Relaxed crystal structures

Sc2Ti2O7 (C2/m), relaxed in r2SCANh:
{"group": "C2/m", "cell": {"a": 6.348, "b": 8.879, "c": 5.158, "beta": 100.36}, "sites": [["Sc", "4g", 0, 0.3126, 0], ["Ti", "4i", 0.254, 0, 0.3947], ["O", "2c", 0, 0, 0.5], ["O", "4i", 0.4319, 0, 0.731], ["O", "8j", 0.2287, 0.172, 0.1993]]}
